Relaxed structures from a DFT study of these cases:
- MoOF4 adsorbed on bare Pt(111)
- the reaction MoOF4 → MoOF3* + F* on bare Pt(111)
- the reaction MoOF4 → MoF4* + O* on bare Pt(111)

They can include metastable forms and reference structures, such as a clean host or a free molecule. Learned potentials proposed many of the starting structures, and made any amorphous part.

A slab (F4MoOPt64), relaxed in r2SCAN+rVV10 with the first 32 atoms held:
70
Lattice="11.1024 0 0 -5.5512 9.615 0 0 0 25" pbc="T T F"
Pt 0 1.602 6
Pt 2.776 1.602 6
Pt 5.551 1.602 6
Pt 8.327 1.602 6
Pt -1.388 4.006 6
Pt 1.388 4.006 6
Pt 4.163 4.006 6
Pt 6.939 4.006 6
Pt -2.776 6.41 6
Pt 0 6.41 6
Pt 2.776 6.41 6
Pt 5.551 6.41 6
Pt -4.163 8.814 6
Pt -1.388 8.814 6
Pt 1.388 8.814 6
Pt 4.163 8.814 6
Pt 1.388 0.801 8.266
Pt 4.163 0.801 8.266
Pt 6.939 0.801 8.266
Pt 9.715 0.801 8.266
Pt 0 3.205 8.266
Pt 2.776 3.205 8.266
Pt 5.551 3.205 8.266
Pt 8.327 3.205 8.266
Pt -1.388 5.609 8.266
Pt 1.388 5.609 8.266
Pt 4.163 5.609 8.266
Pt 6.939 5.609 8.266
Pt -2.776 8.012 8.266
Pt 0 8.012 8.266
Pt 2.776 8.012 8.266
Pt 5.551 8.012 8.266
Pt 1.388 2.402 10.508
Pt 4.164 2.401 10.51
Pt 6.94 2.402 10.509
Pt 9.715 2.401 10.51
Pt -2.775 4.805 10.51
Pt 0 4.806 10.511
Pt 2.775 4.806 10.511
Pt 5.551 4.805 10.51
Pt -1.387 7.209 10.508
Pt 1.388 7.21 10.509
Pt 4.163 7.209 10.508
Pt 6.939 7.209 10.509
Pt -5.551 9.613 10.509
Pt -2.776 9.613 10.508
Pt 0.001 9.613 10.509
Pt 2.775 9.613 10.508
Pt 0.001 1.597 12.79
Pt 2.776 1.598 12.79
Pt 5.552 1.596 12.787
Pt 8.327 1.596 12.788
Pt -1.389 4.002 12.79
Pt 1.388 3.998 12.791
Pt 4.165 4.001 12.79
Pt 6.939 4.003 12.79
Pt -2.776 6.406 12.789
Pt 0.001 6.405 12.787
Pt 2.775 6.405 12.787
Pt 5.551 6.405 12.789
Pt -4.163 8.809 12.789
Pt -1.387 8.811 12.784
Pt 1.388 8.807 12.809
Pt 4.162 8.81 12.785
F 0.158 7.362 15.648
F 5.601 0.307 15.672
F 8.162 0.413 15.678
F 2.713 7.467 15.652
Mo 1.383 8.694 16.066
O 1.38 8.678 17.721

A slab (F4MoOPt64), relaxed in r2SCAN+rVV10 with the first 32 atoms held:
70
Lattice="11.1024 0 0 -5.5512 9.615 0 0 0 25" pbc="T T F"
Pt 0 1.602 6
Pt 2.776 1.602 6
Pt 5.551 1.602 6
Pt 8.327 1.602 6
Pt -1.388 4.006 6
Pt 1.388 4.006 6
Pt 4.163 4.006 6
Pt 6.939 4.006 6
Pt -2.776 6.41 6
Pt 0 6.41 6
Pt 2.776 6.41 6
Pt 5.551 6.41 6
Pt -4.163 8.814 6
Pt -1.388 8.814 6
Pt 1.388 8.814 6
Pt 4.163 8.814 6
Pt 1.388 0.801 8.266
Pt 4.163 0.801 8.266
Pt 6.939 0.801 8.266
Pt 9.715 0.801 8.266
Pt 0 3.205 8.266
Pt 2.776 3.205 8.266
Pt 5.551 3.205 8.266
Pt 8.327 3.205 8.266
Pt -1.388 5.609 8.266
Pt 1.388 5.609 8.266
Pt 4.163 5.609 8.266
Pt 6.939 5.609 8.266
Pt -2.776 8.012 8.266
Pt 0 8.012 8.266
Pt 2.776 8.012 8.266
Pt 5.551 8.012 8.266
Pt 2.77 0.003 10.511
Pt 5.547 0.003 10.51
Pt 8.32 0.003 10.509
Pt 11.095 0.003 10.509
Pt 1.382 2.408 10.508
Pt 4.158 2.407 10.511
Pt 6.933 2.407 10.507
Pt 9.709 2.407 10.508
Pt -0.005 4.812 10.508
Pt 2.769 4.813 10.51
Pt 5.545 4.811 10.51
Pt 8.322 4.811 10.508
Pt -1.393 7.215 10.507
Pt 1.382 7.216 10.509
Pt 4.156 7.215 10.51
Pt 6.932 7.215 10.51
Pt -0.014 1.61 12.788
Pt 2.757 1.614 12.791
Pt 5.535 1.615 12.785
Pt 8.315 1.608 12.786
Pt -1.402 4.015 12.787
Pt 1.374 4.016 12.789
Pt 4.148 4.018 12.79
Pt 6.926 4.017 12.787
Pt -2.79 6.417 12.787
Pt -0.009 6.419 12.786
Pt 2.758 6.423 12.791
Pt 5.536 6.419 12.79
Pt -4.18 8.822 12.789
Pt -1.405 8.823 12.786
Pt 1.371 8.825 12.812
Pt 4.144 8.822 12.791
F 6.007 1.208 15.567
F -0.757 8.577 15.582
F 8.257 0.003 15.742
F 1.486 7.357 15.767
Mo 0.959 9.104 16.075
O 0.863 9.173 17.725

A slab (F4MoOPt64), relaxed in r2SCAN+rVV10 with the first 32 atoms held:
70
Lattice="11.1024 0 0 -5.5512 9.615 0 0 0 25" pbc="T T F"
Pt 0 1.602 6
Pt 2.776 1.602 6
Pt 5.551 1.602 6
Pt 8.327 1.602 6
Pt -1.388 4.006 6
Pt 1.388 4.006 6
Pt 4.163 4.006 6
Pt 6.939 4.006 6
Pt -2.776 6.41 6
Pt 0 6.41 6
Pt 2.776 6.41 6
Pt 5.551 6.41 6
Pt -4.163 8.814 6
Pt -1.388 8.814 6
Pt 1.388 8.814 6
Pt 4.163 8.814 6
Pt 1.388 0.801 8.266
Pt 4.163 0.801 8.266
Pt 6.939 0.801 8.266
Pt 9.715 0.801 8.266
Pt 0 3.205 8.266
Pt 2.776 3.205 8.266
Pt 5.551 3.205 8.266
Pt 8.327 3.205 8.266
Pt -1.388 5.609 8.266
Pt 1.388 5.609 8.266
Pt 4.163 5.609 8.266
Pt 6.939 5.609 8.266
Pt -2.776 8.012 8.266
Pt 0 8.012 8.266
Pt 2.776 8.012 8.266
Pt 5.551 8.012 8.266
Pt 2.773 -0.001 10.508
Pt 5.55 -0.001 10.508
Pt 1.386 2.402 10.508
Pt 4.162 2.402 10.509
Pt 6.938 2.401 10.508
Pt 9.713 2.402 10.507
Pt -0.001 4.808 10.514
Pt 2.775 4.807 10.509
Pt 5.549 4.807 10.508
Pt 8.325 4.806 10.509
Pt -1.388 7.21 10.514
Pt 1.387 7.211 10.508
Pt 4.162 7.212 10.508
Pt 6.937 7.211 10.507
Pt 2.775 9.613 10.507
Pt 5.549 9.614 10.508
Pt -0.001 1.597 12.79
Pt 2.773 1.6 12.792
Pt 5.547 1.6 12.792
Pt 8.321 1.597 12.789
Pt -1.394 3.994 12.784
Pt 1.392 3.999 12.789
Pt 4.16 4.003 12.792
Pt 6.927 3.999 12.787
Pt -2.789 6.41 12.784
Pt 0.004 6.412 12.795
Pt 2.777 6.407 12.788
Pt 5.544 6.408 12.789
Pt -4.168 8.815 12.79
Pt -1.392 8.82 12.789
Pt 1.386 8.816 12.788
Pt 4.16 8.812 12.79
O 0.133 6.495 15.541
F -1.382 4.146 15.565
F -2.656 6.328 15.564
Mo -1.091 5.78 16.415
F -0.273 4.794 17.741
F -1.548 6.976 17.74

A slab (F4MoOPt64), relaxed in r2SCAN+rVV10 with the first 32 atoms held:
70
Lattice="11.1024 0 0 -5.5512 9.615 0 0 0 25" pbc="T T F"
Pt 0 1.602 6
Pt 2.776 1.602 6
Pt 5.551 1.602 6
Pt 8.327 1.602 6
Pt -1.388 4.006 6
Pt 1.388 4.006 6
Pt 4.163 4.006 6
Pt 6.939 4.006 6
Pt -2.776 6.41 6
Pt 0 6.41 6
Pt 2.776 6.41 6
Pt 5.551 6.41 6
Pt -4.163 8.814 6
Pt -1.388 8.814 6
Pt 1.388 8.814 6
Pt 4.163 8.814 6
Pt 1.388 0.801 8.266
Pt 4.163 0.801 8.266
Pt 6.939 0.801 8.266
Pt 9.715 0.801 8.266
Pt 0 3.205 8.266
Pt 2.776 3.205 8.266
Pt 5.551 3.205 8.266
Pt 8.327 3.205 8.266
Pt -1.388 5.609 8.266
Pt 1.388 5.609 8.266
Pt 4.163 5.609 8.266
Pt 6.939 5.609 8.266
Pt -2.776 8.012 8.266
Pt 0 8.012 8.266
Pt 2.776 8.012 8.266
Pt 5.551 8.012 8.266
Pt 1.369 2.392 10.505
Pt 4.143 2.392 10.496
Pt 6.923 2.399 10.506
Pt 9.703 2.403 10.5
Pt -0.013 4.801 10.501
Pt 2.761 4.809 10.499
Pt 5.533 4.807 10.503
Pt 8.31 4.807 10.507
Pt -1.406 7.21 10.506
Pt 1.375 7.212 10.528
Pt 4.151 7.226 10.526
Pt 6.925 7.213 10.507
Pt -2.799 9.611 10.504
Pt 0.008 9.596 10.544
Pt 2.77 9.608 10.529
Pt 5.518 9.605 10.53
Pt -0.034 1.592 12.79
Pt 2.73 1.594 12.794
Pt 5.49 1.623 12.784
Pt 8.292 1.626 12.771
Pt -1.426 4 12.789
Pt 1.345 3.986 12.786
Pt 4.132 3.988 12.784
Pt 6.904 4.007 12.791
Pt -2.818 6.405 12.794
Pt -0.056 6.383 12.775
Pt 2.749 6.358 12.768
Pt 5.527 6.396 12.779
Pt -4.213 8.81 12.803
Pt -1.46 8.807 12.788
Pt 1.321 8.832 12.823
Pt 4.121 8.799 12.927
F 1.66 8.809 14.858
F 3.356 6.831 15.257
F 9.17 0.914 15.51
Mo 3.772 8.668 15.489
O 5.383 8.509 15.879
F 2.887 8.591 17.11

A slab (F4MoOPt64), relaxed in r2SCAN+rVV10 with the first 32 atoms held:
70
Lattice="11.1024 0 0 -5.5512 9.615 0 0 0 25" pbc="T T F"
Pt 0 1.602 6
Pt 2.776 1.602 6
Pt 5.551 1.602 6
Pt 8.327 1.602 6
Pt -1.388 4.006 6
Pt 1.388 4.006 6
Pt 4.163 4.006 6
Pt 6.939 4.006 6
Pt -2.776 6.41 6
Pt 0 6.41 6
Pt 2.776 6.41 6
Pt 5.551 6.41 6
Pt -4.163 8.814 6
Pt -1.388 8.814 6
Pt 1.388 8.814 6
Pt 4.163 8.814 6
Pt 1.388 0.801 8.266
Pt 4.163 0.801 8.266
Pt 6.939 0.801 8.266
Pt 9.715 0.801 8.266
Pt 0 3.205 8.266
Pt 2.776 3.205 8.266
Pt 5.551 3.205 8.266
Pt 8.327 3.205 8.266
Pt -1.388 5.609 8.266
Pt 1.388 5.609 8.266
Pt 4.163 5.609 8.266
Pt 6.939 5.609 8.266
Pt -2.776 8.012 8.266
Pt 0 8.012 8.266
Pt 2.776 8.012 8.266
Pt 5.551 8.012 8.266
Pt 2.772 0.004 10.509
Pt 5.548 0.004 10.51
Pt 8.324 0.003 10.509
Pt 11.099 0.003 10.509
Pt 1.385 2.408 10.508
Pt 4.16 2.409 10.508
Pt 6.936 2.408 10.51
Pt 9.711 2.407 10.508
Pt -2.779 4.812 10.51
Pt -0.003 4.811 10.509
Pt 2.773 4.812 10.509
Pt 5.548 4.813 10.51
Pt -1.391 7.215 10.51
Pt 1.385 7.215 10.507
Pt 4.16 7.216 10.509
Pt 6.935 7.215 10.509
Pt -0.005 1.611 12.786
Pt 2.769 1.613 12.789
Pt 5.54 1.614 12.791
Pt 8.317 1.613 12.785
Pt -1.395 4.018 12.789
Pt 1.381 4.017 12.789
Pt 4.156 4.017 12.79
Pt 6.931 4.018 12.791
Pt -2.784 6.42 12.79
Pt -0.007 6.419 12.788
Pt 2.772 6.422 12.787
Pt 5.541 6.424 12.789
Pt -4.173 8.824 12.788
Pt -1.397 8.823 12.79
Pt 1.378 8.824 12.786
Pt 4.154 8.826 12.81
F 8.672 1.057 15.585
F 0.016 0.319 15.664
F 2.377 8.229 15.664
F 4.826 7.479 15.752
Mo 3.969 9.089 16.073
O 3.934 9.157 17.725

A slab (F4MoOPt64), relaxed in r2SCAN+rVV10 with the first 32 atoms held:
70
Lattice="11.1024 0 0 -5.5512 9.615 0 0 0 25" pbc="T T F"
Pt 0 1.602 6
Pt 2.776 1.602 6
Pt 5.551 1.602 6
Pt 8.327 1.602 6
Pt -1.388 4.006 6
Pt 1.388 4.006 6
Pt 4.163 4.006 6
Pt 6.939 4.006 6
Pt -2.776 6.41 6
Pt 0 6.41 6
Pt 2.776 6.41 6
Pt 5.551 6.41 6
Pt -4.163 8.814 6
Pt -1.388 8.814 6
Pt 1.388 8.814 6
Pt 4.163 8.814 6
Pt 1.388 0.801 8.266
Pt 4.163 0.801 8.266
Pt 6.939 0.801 8.266
Pt 9.715 0.801 8.266
Pt 0 3.205 8.266
Pt 2.776 3.205 8.266
Pt 5.551 3.205 8.266
Pt 8.327 3.205 8.266
Pt -1.388 5.609 8.266
Pt 1.388 5.609 8.266
Pt 4.163 5.609 8.266
Pt 6.939 5.609 8.266
Pt -2.776 8.012 8.266
Pt 0 8.012 8.266
Pt 2.776 8.012 8.266
Pt 5.551 8.012 8.266
Pt 2.773 0.004 10.501
Pt 8.324 0.003 10.524
Pt 1.387 2.403 10.493
Pt 4.173 2.399 10.518
Pt 6.943 2.402 10.513
Pt 9.705 2.4 10.517
Pt -2.775 4.808 10.504
Pt 0.001 4.806 10.503
Pt 2.777 4.809 10.494
Pt 5.547 4.807 10.502
Pt -4.162 7.21 10.51
Pt -1.388 7.21 10.503
Pt 1.387 7.221 10.516
Pt 4.165 7.229 10.541
Pt 0.003 9.612 10.509
Pt 5.535 9.604 10.542
Pt 0.018 1.633 12.774
Pt 2.762 1.605 12.793
Pt 5.518 1.622 12.786
Pt 8.312 1.595 12.843
Pt -1.393 4.002 12.785
Pt 1.382 4.01 12.787
Pt 4.155 4.018 12.794
Pt 6.944 4.013 12.786
Pt -2.765 6.404 12.791
Pt 0.001 6.418 12.783
Pt 2.759 6.38 12.777
Pt 5.571 6.385 12.789
Pt -4.133 8.81 12.789
Pt -1.392 8.807 12.782
Pt 1.389 8.83 12.833
Pt 4.195 8.797 12.853
O 3.715 9.051 14.827
F 6.141 1.203 15.114
Mo 7.808 0.247 15.349
F 8.564 1.949 15.628
F 1.18 8.328 15.569
F 7.914 0.141 17.185

A slab (F4MoOPt64), relaxed in r2SCAN+rVV10 with the first 32 atoms held:
70
Lattice="11.1024 0 0 -5.5512 9.615 0 0 0 25" pbc="T T F"
Pt 0 1.602 6
Pt 2.776 1.602 6
Pt 5.551 1.602 6
Pt 8.327 1.602 6
Pt -1.388 4.006 6
Pt 1.388 4.006 6
Pt 4.163 4.006 6
Pt 6.939 4.006 6
Pt -2.776 6.41 6
Pt 0 6.41 6
Pt 2.776 6.41 6
Pt 5.551 6.41 6
Pt -4.163 8.814 6
Pt -1.388 8.814 6
Pt 1.388 8.814 6
Pt 4.163 8.814 6
Pt 1.388 0.801 8.266
Pt 4.163 0.801 8.266
Pt 6.939 0.801 8.266
Pt 9.715 0.801 8.266
Pt 0 3.205 8.266
Pt 2.776 3.205 8.266
Pt 5.551 3.205 8.266
Pt 8.327 3.205 8.266
Pt -1.388 5.609 8.266
Pt 1.388 5.609 8.266
Pt 4.163 5.609 8.266
Pt 6.939 5.609 8.266
Pt -2.776 8.012 8.266
Pt 0 8.012 8.266
Pt 2.776 8.012 8.266
Pt 5.551 8.012 8.266
Pt 0.002 0 10.505
Pt 2.777 0.001 10.499
Pt 5.558 0.01 10.502
Pt 8.33 0.006 10.495
Pt -1.383 2.404 10.504
Pt 1.39 2.404 10.501
Pt 4.169 2.405 10.509
Pt 6.945 2.426 10.538
Pt -0.002 4.817 10.534
Pt 2.787 4.807 10.503
Pt 5.571 4.802 10.532
Pt 8.317 4.802 10.528
Pt -4.161 7.216 10.498
Pt -1.378 7.205 10.531
Pt 1.382 7.207 10.533
Pt 4.171 7.21 10.498
Pt 0.013 1.597 12.789
Pt 2.789 1.606 12.792
Pt 5.562 1.599 12.798
Pt 8.334 1.589 12.793
Pt -1.366 3.987 12.776
Pt 1.417 3.985 12.778
Pt 4.167 4.009 12.789
Pt -2.782 6.438 12.772
Pt 0.016 6.424 12.848
Pt 2.809 6.417 12.776
Pt 5.551 6.43 12.789
Pt -4.159 8.828 12.79
Pt -1.392 8.845 12.776
Pt 1.411 8.835 12.776
Pt 4.176 8.822 12.788
Pt 6.945 4.011 12.939
F -0.016 6.406 14.791
F -2.146 3.945 15.257
Mo 7.093 4.278 15.389
F 5.24 4.008 15.5
O 7.155 5.89 15.799
F 7.181 3.05 16.766

A slab (F4MoOPt64), relaxed in r2SCAN+rVV10 with the first 32 atoms held:
70
Lattice="11.1024 0 0 -5.5512 9.615 0 0 0 25" pbc="T T F"
Pt 0 1.602 6
Pt 2.776 1.602 6
Pt 5.551 1.602 6
Pt 8.327 1.602 6
Pt -1.388 4.006 6
Pt 1.388 4.006 6
Pt 4.163 4.006 6
Pt 6.939 4.006 6
Pt -2.776 6.41 6
Pt 0 6.41 6
Pt 2.776 6.41 6
Pt 5.551 6.41 6
Pt -4.163 8.814 6
Pt -1.388 8.814 6
Pt 1.388 8.814 6
Pt 4.163 8.814 6
Pt 1.388 0.801 8.266
Pt 4.163 0.801 8.266
Pt 6.939 0.801 8.266
Pt 9.715 0.801 8.266
Pt 0 3.205 8.266
Pt 2.776 3.205 8.266
Pt 5.551 3.205 8.266
Pt 8.327 3.205 8.266
Pt -1.388 5.609 8.266
Pt 1.388 5.609 8.266
Pt 4.163 5.609 8.266
Pt 6.939 5.609 8.266
Pt -2.776 8.012 8.266
Pt 0 8.012 8.266
Pt 2.776 8.012 8.266
Pt 5.551 8.012 8.266
Pt 1.389 2.399 10.496
Pt 6.936 2.397 10.521
Pt 9.692 2.388 10.524
Pt -2.776 4.808 10.501
Pt 0 4.808 10.497
Pt 2.777 4.808 10.516
Pt 5.545 4.807 10.521
Pt -1.387 7.21 10.495
Pt 4.163 7.203 10.519
Pt 6.913 7.193 10.546
Pt -5.549 9.611 10.498
Pt -2.772 9.611 10.494
Pt 0.001 9.609 10.521
Pt 2.767 9.61 10.526
Pt 4.186 2.42 10.559
Pt 1.415 7.226 10.572
Pt -0.015 1.6 12.789
Pt 2.765 1.567 12.787
Pt 4.168 3.884 12.845
Pt -1.392 3.984 12.791
Pt 1.353 3.979 12.764
Pt 6.973 4.004 12.772
Pt -2.742 6.402 12.797
Pt -0.034 6.403 12.791
Pt 2.68 6.459 12.84
Pt 5.647 6.459 12.848
Pt -4.148 8.838 12.795
Pt -1.416 8.792 12.796
Pt 4.188 8.836 12.77
Pt 5.565 1.569 12.879
Pt 8.317 1.596 12.873
Pt 1.368 8.831 12.919
O 4.162 5.6 13.923
Mo 6.894 0.661 15.03
F 7.024 2.468 15.501
F 8.644 0.604 15.638
F 5.178 0.835 15.699
F 1.241 8.587 15.793
